Relaxed crystal structures

Rb2Mn2HCl5 (P4/mmm), relaxed in r2SCAN+U:
{"group": "P4/mmm", "cell": {"a": 5.173, "c": 8.899}, "sites": [["Rb", "1c", 0.5, 0.5, 0], ["Rb", "1d", 0.5, 0.5, 0.5], ["Mn", "2g", 0, 0, 0.2109], ["H", "1a", 0, 0, 0], ["Cl", "1b", 0, 0, 0.5], ["Cl", "4i", 0, 0.5, 0.2284]]}

MnRuOCl4 (C2/m), relaxed in r2SCAN+U:
{"group": "C2/m", "cell": {"a": 11.981, "b": 3.687, "c": 8.156, "beta": 129.74}, "sites": [["Ru", "2a", 0, 0, 0], ["O", "2b", 0, 0.5, 0], ["Mn", "2d", 0, 0.5, 0.5], ["Cl", "4i", 0.2521, 0, 0.1708], ["Cl", "4i", 0.0654, 0, 0.35]]}

Mn4NCl5 (P31m), relaxed in r2SCAN+U:
{"group": "P31m", "cell": {"a": 6.397, "c": 6.036}, "sites": [["N", "1a", 0, 0, 0], ["Mn", "1a", 0, 0, 0.3199], ["Mn", "3c", 0.7188, 0, 0.854], ["Cl", "2b", "1/3", "2/3", 0.0248], ["Cl", "3c", 0.3221, 0, 0.5548]]}

Mn4NCl5 (C2), relaxed in r2SCAN+U:
{"group": "C2", "cell": {"a": 11.711, "b": 6.047, "c": 6.898, "beta": 123.44}, "sites": [["Mn", "4c", 0.081, 0, 0.8648], ["Mn", "4c", 0.1171, 0.387, 0.2628], ["N", "2a", 0, 0.1795, 0], ["Cl", "2b", 0, 0.2323, 0.5], ["Cl", "4c", 0.1466, 0.749, 0.4601], ["Cl", "4c", 0.1754, 0.6204, 0.9993]]}

Mn4AsCl5 (P31m), relaxed in r2SCAN+U:
{"group": "P31m", "cell": {"a": 7.013, "c": 6.795}, "sites": [["As", "1a", 0, 0, 0], ["Mn", "1a", 0, 0, 0.3695], ["Mn", "3c", 0.3152, 0, 0.8377], ["Cl", "2b", "1/3", "2/3", -0.0599], ["Cl", "3c", 0.3257, 0, 0.4891]]}

Mn3As2 (P-3m1), relaxed in r2SCAN+U:
{"group": "P-3m1", "cell": {"a": 4.179, "c": 6.558}, "sites": [["Mn", "1a", 0, 0, 0], ["Mn", "2d", "1/3", "2/3", 0.635], ["As", "2d", "1/3", "2/3", 0.2327]]}
